Relaxed structures: P4/mmm SrNb4O6(001) on Cmc21 Si2N2O(010)

5 cells of SrNb4O6(001) on 2 of Si2N2O(010), with [2-10] along [100]; the film is strained by +4.2% and −4.7% in the plane and +0.4% along its normal. The learned potential PET-MAD placed the film on the substrate, for up to three pairs of terminations. DFT then relaxed up to 6 Å on each side of the interface, with the rest of the substrate held and the rest of the film rigid, and the same atoms of each slab alone.

The interface (56 N, 40 Nb, 88 O, 56 Si and 10 Sr atoms), relaxed in r2SCAN+rVV10:
250
Lattice="0 8.8743 0 -9.6977 0 0 0 0 48" pbc="T T F"
N -6.551 2.575 7.084
N -1.703 2.575 7.084
O -9.278 4.437 7.069
O -4.429 4.437 7.069
N -6.549 6.303 7.08
N -1.7 6.303 7.08
Si -5.048 2.983 7.44
Si -0.199 2.983 7.44
Si -5.047 5.891 7.44
Si -0.198 5.891 7.44
O -7.172 0.001 7.977
O -2.323 0.001 7.977
Si -7.257 1.605 8.248
Si -2.408 1.605 8.248
Si -7.256 7.27 8.246
Si -2.407 7.27 8.246
N -8.926 2.058 8.464
N -4.077 2.058 8.464
N -8.926 6.817 8.463
N -4.077 6.817 8.463
N -6.528 1.896 9.832
N -1.68 1.896 9.832
N -6.528 6.978 9.832
N -1.679 6.978 9.832
Si -4.851 1.571 9.96
Si -0.002 1.571 9.96
Si -4.85 7.303 9.957
Si -0.001 7.303 9.957
O -9.392 0 10.201
O -4.543 0 10.201
O -7.032 4.436 10.702
O -2.184 4.436 10.702
Si -7.271 2.857 11.045
Si -2.422 2.857 11.045
Si -7.271 6.016 11.046
Si -2.422 6.016 11.046
N -8.947 2.496 11.202
N -4.098 2.496 11.202
N -8.947 6.38 11.202
N -4.098 6.38 11.202
N -6.524 2.507 12.563
N -1.675 2.507 12.563
N -6.524 6.367 12.563
N -1.675 6.367 12.563
Si -4.85 2.869 12.71
Si -0.001 2.869 12.71
Si -4.85 6.005 12.71
Si -0.001 6.005 12.71
O -9.443 4.437 13.051
O -4.594 4.437 13.051
O -7.019 0 13.454
O -2.17 0 13.454
Si -7.274 1.568 13.795
Si -2.425 1.568 13.795
Si -7.274 7.306 13.795
Si -2.425 7.306 13.795
N -8.948 1.93 13.942
N -4.1 1.93 13.942
N -8.948 6.944 13.942
N -4.1 6.944 13.942
N -6.524 1.93 15.307
N -1.675 1.93 15.307
N -6.524 6.944 15.307
N -1.675 6.944 15.307
Si -4.85 1.568 15.455
Si -0.001 1.568 15.455
Si -4.85 7.306 15.455
Si -0.001 7.306 15.455
O -9.443 0 15.795
O -4.594 0 15.795
O -7.019 4.437 16.199
O -2.17 4.437 16.199
Si -7.274 2.869 16.54
Si -2.425 2.869 16.54
Si -7.274 6.005 16.54
Si -2.425 6.005 16.54
N -8.948 2.507 16.687
N -4.1 2.507 16.687
N -8.948 6.367 16.687
N -4.1 6.367 16.687
N -6.524 2.507 18.052
N -1.675 2.507 18.052
N -6.524 6.367 18.052
N -1.675 6.367 18.052
Si -4.85 2.869 18.2
Si -0.001 2.869 18.2
Si -4.85 6.005 18.2
Si -0.001 6.005 18.2
O -9.443 4.437 18.54
O -4.594 4.437 18.54
O -7.019 0 18.944
O -2.17 0 18.944
Si -7.274 1.568 19.284
Si -2.425 1.568 19.284
Si -7.274 7.306 19.284
Si -2.425 7.306 19.284
N -8.948 1.93 19.432
N -4.1 1.93 19.432
N -8.948 6.944 19.432
N -4.1 6.944 19.432
N -1.67 1.932 20.834
N -6.519 1.956 20.766
N -1.685 6.909 20.796
N -6.526 7 20.808
Si -0.011 1.521 20.94
Si -4.847 1.55 20.93
Si -4.843 7.297 20.949
Si -0.012 7.261 20.945
O -9.461 8.839 21.279
O -4.58 8.867 21.276
O -7.056 4.54 21.527
O -2.147 4.402 21.778
Si -7.247 3.012 21.899
Si -2.459 2.84 22.107
Si -2.432 5.987 22.059
Si -7.266 6.079 22.056
N -4.13 2.48 22.157
N -8.953 6.331 22.158
N -4.116 6.326 22.155
N -8.865 2.342 22.277
N -6.617 2.59 23.433
N -1.645 6.392 23.544
O -7.284 8.832 23.507
N -6.522 6.362 23.603
Si -7.87 1.425 23.66
N -1.816 2.472 23.698
Si -4.929 2.769 23.667
Si -4.845 5.979 23.71
Si -9.67 6.056 23.718
Si -0.14 2.846 23.899
O -4.618 4.359 23.955
O -9.53 4.429 24.06
Si -7.396 7.575 24.581
N -8.978 1.74 24.831
O -2.236 8.821 24.804
N -4.002 6.703 24.936
N -8.948 7.014 24.875
Si -2.413 7.172 24.869
Si -2.732 1.522 24.953
N -4.369 1.878 24.956
O -6.876 8.059 26.07
Sr -3.209 4.364 26.176
O -1.734 6.723 26.328
O -2.19 1.957 26.432
Sr -0.301 0.218 26.519
Sr -6.56 2.387 26.639
O -5.672 4.807 26.689
O -8.838 3.489 26.815
Sr -8.145 5.721 26.879
Sr -4.592 7.752 26.995
O -8.335 1.286 28.281
O -4.211 3.194 28.343
O -2.446 8.55 28.325
O -5.594 0.637 28.441
O -3.465 5.877 28.435
O -9.229 7.532 28.411
Nb -3.16 1.545 28.52
Nb -1.549 6.681 28.486
Nb -9.288 3.162 28.562
Nb -5.37 4.915 28.562
O -0.56 4.948 28.637
O -6.357 6.732 28.635
Nb -7.326 8.499 28.597
O -7.176 4.002 28.839
O -1.358 2.256 28.9
O -3.45 1.338 30.41
O -1.596 6.81 30.387
O -7.41 8.562 30.444
O -9.024 3.108 30.502
O -5.146 4.907 30.496
Sr -6.293 2.298 30.63
Sr -2.436 4.077 30.63
Sr -8.195 5.725 30.648
Sr -0.433 0.509 30.676
Sr -4.241 7.593 30.703
O -5.3 0.499 32.399
O -8.208 1.384 32.401
O -1.421 2.273 32.399
O -4.329 3.159 32.401
O -7.24 4.048 32.399
O -0.45 4.934 32.401
O -3.361 5.823 32.399
O -6.269 6.708 32.401
O -9.179 7.598 32.399
O -2.389 8.483 32.401
Nb -3.36 1.384 32.566
Nb -9.179 3.159 32.566
Nb -5.3 4.934 32.566
Nb -1.421 6.709 32.566
Nb -7.239 8.484 32.566
Nb -5.299 0.5 34.527
Nb -8.205 1.381 34.531
Nb -1.42 2.275 34.527
Nb -4.326 3.156 34.531
Nb -7.239 4.05 34.527
Nb -0.447 4.931 34.531
Nb -3.36 5.825 34.527
Nb -6.265 6.706 34.531
Nb -9.178 7.6 34.527
Nb -2.386 8.481 34.531
O -0.451 0.5 34.608
O -6.27 2.275 34.608
O -2.39 4.049 34.608
O -8.209 5.824 34.608
O -4.33 7.599 34.608
O -5.298 0.498 36.664
O -8.209 1.385 36.665
Nb -3.358 1.385 36.665
O -1.419 2.273 36.664
Nb -9.177 3.16 36.665
O -4.33 3.16 36.665
O -7.237 4.048 36.664
Nb -5.298 4.935 36.665
O -0.451 4.935 36.665
O -3.358 5.822 36.664
O -6.269 6.71 36.665
Nb -1.419 6.709 36.665
O -9.177 7.597 36.664
Nb -7.237 8.484 36.665
O -2.39 8.484 36.665
O -0.448 0.501 38.69
O -6.266 2.276 38.69
O -2.387 4.051 38.69
O -8.206 5.826 38.69
O -4.327 7.601 38.69
Nb -5.308 0.495 38.877
Nb -8.2 1.379 38.855
Nb -1.429 2.27 38.877
Nb -4.321 3.154 38.855
Nb -7.248 4.045 38.877
Nb -0.441 4.928 38.855
Nb -3.369 5.82 38.877
Nb -6.26 6.703 38.855
Nb -9.188 7.595 38.877
Nb -2.381 8.478 38.855
Nb -3.352 1.393 40.783
Nb -9.171 3.167 40.783
Nb -5.291 4.942 40.783
Nb -1.412 6.717 40.783
Nb -7.231 8.492 40.783
O -5.303 0.498 40.889
O -8.21 1.384 40.926
O -1.424 2.273 40.889
O -4.331 3.159 40.926
O -7.243 4.048 40.889
O -0.452 4.934 40.926
O -3.364 5.823 40.889
O -6.271 6.709 40.926
O -9.182 7.598 40.889
O -2.392 8.484 40.926

The strained slab of P4/mmm SrNb4O6(001) alone (40 Nb, 60 O and 10 Sr atoms), relaxed in r2SCAN+rVV10:
110
Lattice="0 8.8743 0 -9.6977 0 0 0 0 28" pbc="T T F"
O -1.828 6.617 6.84
O -3.721 1.401 6.907
O -8.755 3.075 6.878
O -5.287 4.776 6.888
O -7.268 8.835 6.88
Sr -0.036 0.643 7.032
Sr -6.173 2.313 7.118
Sr -2.571 4.219 7.1
Sr -7.989 5.701 7.113
Sr -4.141 7.716 7.133
O -1.378 2.355 8.56
O -0.385 4.987 8.585
O -6.199 6.778 8.591
O -9.137 7.588 8.552
Nb -1.314 6.791 8.694
O -2.256 8.584 8.697
Nb -3.242 1.469 8.77
Nb -9.134 3.22 8.78
Nb -5.24 4.999 8.831
Nb -7.146 8.542 8.793
O -4.241 3.245 8.923
O -7.207 4.109 8.921
O -3.403 5.905 8.884
O -5.306 0.534 8.972
O -8.198 1.415 9.001
O -3.233 1.407 10.714
O -9.3 3.266 10.716
O -1.361 6.736 10.653
O -7.331 8.351 10.715
O -5.361 5.055 10.753
Sr -6.218 2.325 10.91
Sr -0.393 0.537 10.956
Sr -2.338 4.109 10.96
Sr -8.164 5.842 10.986
Sr -4.261 7.646 10.951
O -5.285 0.538 12.664
O -8.193 1.423 12.666
O -1.406 2.313 12.664
O -4.314 3.198 12.666
O -7.225 4.088 12.664
O -0.435 4.973 12.666
O -3.345 5.862 12.664
O -6.253 6.748 12.666
O -9.164 7.637 12.664
O -2.374 8.523 12.666
Nb -3.345 1.423 12.832
Nb -9.164 3.198 12.832
Nb -5.285 4.973 12.832
Nb -1.405 6.748 12.832
Nb -7.224 8.523 12.832
Nb -5.284 0.539 14.792
Nb -8.19 1.42 14.796
Nb -1.405 2.314 14.792
Nb -4.311 3.195 14.796
Nb -7.224 4.089 14.792
Nb -0.432 4.97 14.796
Nb -3.345 5.864 14.792
Nb -6.25 6.745 14.796
Nb -9.163 7.639 14.792
Nb -2.371 8.52 14.796
O -0.436 0.539 14.873
O -6.254 2.314 14.873
O -2.375 4.089 14.873
O -8.194 5.864 14.873
O -4.315 7.638 14.873
O -5.283 0.537 16.929
O -8.194 1.424 16.93
Nb -3.343 1.424 16.93
O -1.403 2.312 16.929
Nb -9.162 3.199 16.93
O -4.315 3.199 16.93
O -7.222 4.087 16.929
Nb -5.283 4.974 16.93
O -0.436 4.974 16.93
O -3.343 5.862 16.929
O -6.254 6.749 16.93
Nb -1.404 6.749 16.93
O -9.162 7.636 16.929
Nb -7.222 8.523 16.93
O -2.375 8.524 16.93
O -0.432 0.54 18.955
O -6.251 2.315 18.955
O -2.372 4.09 18.955
O -8.191 5.865 18.955
O -4.311 7.64 18.955
Nb -5.293 0.534 19.142
Nb -8.184 1.418 19.12
Nb -1.414 2.309 19.142
Nb -4.305 3.193 19.12
Nb -7.233 4.084 19.142
Nb -0.426 4.968 19.12
Nb -3.354 5.859 19.142
Nb -6.245 6.742 19.12
Nb -9.172 7.634 19.142
Nb -2.366 8.517 19.12
Nb -3.337 1.432 21.048
Nb -9.155 3.207 21.048
Nb -5.276 4.981 21.048
Nb -1.397 6.756 21.048
Nb -7.216 8.531 21.048
O -5.288 0.538 21.155
O -8.195 1.424 21.192
O -1.409 2.313 21.155
O -4.316 3.198 21.192
O -7.228 4.088 21.155
O -0.437 4.973 21.192
O -3.349 5.862 21.155
O -6.256 6.748 21.192
O -9.167 7.637 21.155
O -2.377 8.523 21.192

The interface (56 N, 40 Nb, 88 O, 56 Si and 10 Sr atoms), relaxed in r2SCAN+rVV10:
250
Lattice="0 8.8743 0 -9.6977 0 0 0 0 50.4" pbc="T T F"
O -6.757 0.002 7.638
O -1.908 0.002 7.638
N -8.96 1.727 8.181
N -4.111 1.727 8.181
N -8.959 7.149 8.182
N -4.11 7.149 8.182
Si -7.415 1.341 8.312
Si -2.566 1.341 8.312
Si -7.413 7.535 8.308
Si -2.564 7.535 8.308
N -6.498 1.956 9.555
N -1.649 1.956 9.555
N -6.497 6.92 9.554
N -1.649 6.92 9.554
Si -9.667 1.547 9.689
Si -4.818 1.547 9.689
Si -9.666 7.331 9.69
Si -4.817 7.331 9.69
O -9.58 0.002 10.249
O -4.731 0.002 10.249
O -6.981 4.438 10.442
O -2.132 4.438 10.442
Si -7.281 2.892 10.796
Si -2.432 2.892 10.796
Si -7.281 5.984 10.796
Si -2.433 5.984 10.796
N -8.947 2.534 10.923
N -4.098 2.534 10.923
N -8.948 6.344 10.924
N -4.099 6.344 10.924
N -6.524 2.513 12.293
N -1.675 2.513 12.293
N -6.523 6.363 12.292
N -1.674 6.363 12.292
Si -4.849 2.872 12.437
Si 0 2.872 12.437
Si -4.849 6.002 12.438
Si 0 6.002 12.438
O -9.451 4.437 12.794
O -4.603 4.437 12.794
O -7.019 0 13.178
O -2.17 0 13.178
Si -7.274 1.568 13.519
Si -2.425 1.568 13.519
Si -7.274 7.306 13.519
Si -2.425 7.306 13.519
N -8.948 1.93 13.666
N -4.1 1.93 13.666
N -8.948 6.944 13.666
N -4.1 6.944 13.666
N -6.524 1.93 15.031
N -1.675 1.93 15.031
N -6.524 6.944 15.031
N -1.675 6.944 15.031
Si -4.85 1.568 15.179
Si -0.001 1.568 15.179
Si -4.85 7.306 15.179
Si -0.001 7.306 15.179
O -9.443 0 15.519
O -4.594 0 15.519
O -7.019 4.437 15.923
O -2.17 4.437 15.923
Si -7.274 2.869 16.264
Si -2.425 2.869 16.264
Si -7.274 6.005 16.264
Si -2.425 6.005 16.264
N -8.948 2.507 16.411
N -4.1 2.507 16.411
N -8.948 6.367 16.411
N -4.1 6.367 16.411
N -6.524 2.507 17.776
N -1.675 2.507 17.776
N -6.524 6.367 17.776
N -1.675 6.367 17.776
Si -4.85 2.869 17.924
Si -0.001 2.869 17.924
Si -4.85 6.005 17.924
Si -0.001 6.005 17.924
O -9.443 4.437 18.264
O -4.594 4.437 18.264
O -7.019 0 18.668
O -2.17 0 18.668
Si -7.274 1.568 19.008
Si -2.425 1.568 19.008
Si -7.274 7.306 19.008
Si -2.425 7.306 19.008
N -8.948 1.93 19.156
N -4.1 1.93 19.156
N -8.948 6.944 19.156
N -4.1 6.944 19.156
N -6.524 1.93 20.521
N -1.675 1.93 20.521
N -6.524 6.944 20.521
N -1.675 6.944 20.521
Si -4.85 1.568 20.668
Si -0.001 1.568 20.668
Si -4.85 7.306 20.668
Si -0.001 7.306 20.668
O -9.433 0.002 21.025
O -4.596 0.003 21.01
O -6.988 4.471 21.398
O -2.179 4.46 21.39
Si -7.283 2.907 21.707
Si -2.425 2.891 21.733
N -8.963 2.582 21.837
Si -7.255 6.025 21.784
Si -2.421 6.02 21.782
N -4.106 2.552 21.854
N -8.944 6.358 21.899
N -4.094 6.41 21.966
N -6.535 2.525 23.203
N -1.686 2.525 23.239
Si -4.862 2.892 23.348
N -6.509 6.349 23.328
N -1.674 6.315 23.32
Si -0.016 2.885 23.359
Si -9.69 5.989 23.407
Si -4.83 6.011 23.496
O -9.383 4.438 23.794
O -4.599 4.425 23.794
O -2.389 8.794 23.879
O -6.893 0.004 24.185
Si -2.369 1.467 24.448
Si -7.327 1.593 24.434
N -8.982 1.891 24.514
N -4.08 1.889 24.532
N -8.893 6.985 24.598
Si -7.17 7.303 24.62
Si -2.453 7.297 24.552
N -4.088 6.814 24.862
Si -5.138 1.237 25.614
Si -0.118 7.824 25.712
N -1.658 1.583 25.937
N -6.538 1.99 25.887
N -1.605 7.252 26.031
Si -9.695 1.837 26.17
N -6.53 6.923 26.153
O -8.983 0.108 26.4
Si -4.881 7.217 26.4
O -4.583 0.05 26.525
Sr -7.168 4.252 26.851
O -4.324 6.82 27.88
Sr -2.905 1.207 28.152
Sr -7.527 8.54 28.347
Sr -1.786 6.174 28.384
O -0.658 0.527 28.549
O -2.312 3.687 28.519
O -8.69 5.247 28.467
O -7.037 2.243 28.576
Sr -9.493 2.894 28.973
O -5.496 0.222 29.915
O -2.667 8.126 30.104
O -6.539 6.506 30.223
O -9.395 7.317 30.193
Nb -4.567 7.304 30.205
Nb -6.367 2.071 30.3
Nb -8.328 5.588 30.32
Nb -0.664 0.149 30.372
O -4.537 2.851 30.372
Nb -2.672 3.757 30.364
O -3.592 5.55 30.351
O -8.538 1.057 30.609
O -1.709 1.954 30.589
O -0.729 4.646 30.602
O -7.422 3.832 30.682
O -4.646 7.43 32.091
O -6.407 1.833 32.249
O -0.873 0.027 32.309
Sr -3.531 1.101 32.331
O -2.771 3.791 32.328
Sr -5.466 4.648 32.266
O -8.501 5.738 32.27
Sr -1.56 6.346 32.338
Sr -9.397 2.908 32.373
Sr -7.475 8.248 32.361
O -5.565 0.217 34.194
O -8.475 1.106 34.192
O -1.685 1.992 34.194
O -4.596 2.881 34.192
O -7.504 3.767 34.194
O -0.717 4.656 34.192
O -3.625 5.541 34.194
O -6.536 6.431 34.192
O -9.444 7.316 34.194
O -2.656 8.206 34.192
Nb -0.717 0.217 34.359
Nb -6.535 1.992 34.359
Nb -2.656 3.767 34.359
Nb -8.475 5.542 34.359
Nb -4.596 7.316 34.359
Nb -5.561 0.214 36.324
Nb -8.474 1.108 36.32
Nb -1.682 1.989 36.324
Nb -4.595 2.883 36.32
Nb -7.501 3.764 36.324
Nb -0.716 4.658 36.32
Nb -3.622 5.539 36.324
Nb -6.535 6.433 36.32
Nb -9.441 7.313 36.324
Nb -2.656 8.207 36.32
O -3.626 1.107 36.401
O -9.445 2.882 36.401
O -5.566 4.657 36.401
O -1.686 6.432 36.401
O -7.505 8.207 36.401
O -5.565 0.218 38.458
Nb -0.715 0.218 38.458
O -8.473 1.105 38.457
Nb -6.533 1.993 38.458
O -1.686 1.993 38.458
O -4.594 2.88 38.457
O -7.505 3.768 38.458
Nb -2.654 3.767 38.458
O -0.715 4.655 38.457
Nb -8.473 5.542 38.458
O -3.626 5.542 38.458
O -6.533 6.43 38.457
O -9.444 7.317 38.458
Nb -4.594 7.317 38.458
O -2.654 8.205 38.457
O -3.623 1.109 40.483
O -9.441 2.884 40.483
O -5.562 4.659 40.483
O -1.683 6.433 40.483
O -7.502 8.208 40.483
Nb -5.556 0.212 40.648
Nb -1.677 1.986 40.648
Nb -7.496 3.761 40.648
Nb -3.616 5.536 40.648
Nb -9.435 7.311 40.648
Nb -8.483 1.103 40.67
Nb -4.604 2.878 40.67
Nb -0.725 4.653 40.67
Nb -6.544 6.428 40.67
Nb -2.665 8.203 40.67
Nb -0.708 0.225 42.576
Nb -6.527 2 42.576
Nb -2.648 3.775 42.576
Nb -8.466 5.55 42.576
Nb -4.587 7.325 42.576
O -5.567 0.217 42.719
O -8.478 1.106 42.682
O -1.688 1.992 42.719
O -4.599 2.881 42.682
O -7.506 3.767 42.719
O -0.72 4.656 42.682
O -3.627 5.542 42.719
O -6.539 6.431 42.682
O -9.446 7.317 42.719
O -2.66 8.206 42.682

The strained slab of P4/mmm SrNb4O6(001) alone (40 Nb, 60 O and 10 Sr atoms), relaxed in r2SCAN+rVV10:
110
Lattice="0 8.8743 0 -9.6977 0 0 0 0 28" pbc="T T F"
O -0.425 0.292 6.869
O -3.333 1.18 6.89
O -6.244 2.067 6.869
O -9.151 2.955 6.89
O -2.364 3.842 6.869
O -5.273 4.731 6.89
O -8.182 5.617 6.869
O -1.394 6.506 6.89
O -4.304 7.392 6.869
O -7.212 8.28 6.89
Nb -5.269 0.295 6.982
Nb -1.39 2.07 6.982
Nb -7.208 3.845 6.982
Nb -3.329 5.62 6.982
Nb -9.148 7.395 6.982
Nb -0.42 0.293 8.93
Nb -3.337 1.181 8.9
Nb -6.239 2.068 8.93
Nb -9.154 2.957 8.9
Nb -2.36 3.843 8.93
Nb -5.275 4.732 8.9
Nb -8.179 5.618 8.93
Nb -1.396 6.506 8.9
Nb -4.3 7.393 8.93
Nb -7.215 8.281 8.9
O -8.181 1.183 9.08
O -4.301 2.958 9.08
O -0.422 4.733 9.08
O -6.241 6.508 9.079
O -2.362 8.283 9.079
Nb -5.273 0.294 11.109
O -0.424 0.294 11.093
O -3.333 1.183 11.101
O -6.242 2.069 11.093
Nb -1.393 2.069 11.11
O -9.152 2.958 11.101
Nb -7.212 3.844 11.11
O -2.363 3.844 11.093
O -5.273 4.732 11.101
O -8.182 5.619 11.093
Nb -3.333 5.619 11.11
O -1.394 6.508 11.101
Nb -9.152 7.394 11.11
O -4.303 7.394 11.093
O -7.213 8.282 11.101
O -8.181 1.186 13.142
O -4.302 2.961 13.142
O -0.423 4.736 13.142
O -6.242 6.511 13.142
O -2.362 8.285 13.142
Nb -0.419 0.291 13.218
Nb -3.335 1.185 13.221
Nb -6.237 2.066 13.218
Nb -9.153 2.96 13.221
Nb -2.358 3.841 13.218
Nb -5.274 4.735 13.221
Nb -8.177 5.616 13.218
Nb -1.395 6.51 13.221
Nb -4.298 7.391 13.218
Nb -7.214 8.285 13.221
Nb -5.272 0.295 15.183
Nb -1.393 2.07 15.183
Nb -7.212 3.845 15.183
Nb -3.333 5.62 15.183
Nb -9.151 7.395 15.183
O -0.426 0.293 15.348
O -3.332 1.182 15.349
O -6.245 2.068 15.348
O -9.15 2.957 15.349
O -2.366 3.843 15.348
O -5.271 4.732 15.349
O -8.184 5.617 15.348
O -1.392 6.507 15.349
O -4.306 7.392 15.348
O -7.211 8.282 15.349
Sr -8.107 1.181 17.09
Sr -4.227 2.956 17.09
Sr -0.348 4.731 17.09
Sr -6.167 6.505 17.09
Sr -2.288 8.28 17.09
O -5.331 0.292 17.3
O -1.452 2.066 17.3
O -7.27 3.841 17.3
O -3.391 5.616 17.3
O -9.21 7.391 17.3
Nb -5.184 0.337 19.238
O -3.325 1.207 19.219
Nb -1.305 2.112 19.238
O -9.143 2.982 19.219
Nb -7.124 3.887 19.238
O -5.264 4.757 19.219
Nb -3.245 5.662 19.238
O -1.385 6.531 19.219
Nb -9.063 7.437 19.238
O -7.204 8.306 19.219
O -0.333 0.348 19.251
O -6.152 2.123 19.251
O -2.272 3.898 19.251
O -8.091 5.673 19.251
O -4.212 7.448 19.251
Sr -7.896 1.233 20.894
Sr -4.016 3.008 20.894
Sr -0.137 4.782 20.894
Sr -5.956 6.557 20.894
Sr -2.077 8.332 20.894
O -5.479 0.237 21.178
O -1.6 2.011 21.178
O -7.419 3.786 21.178
O -3.54 5.561 21.178
O -9.358 7.336 21.178
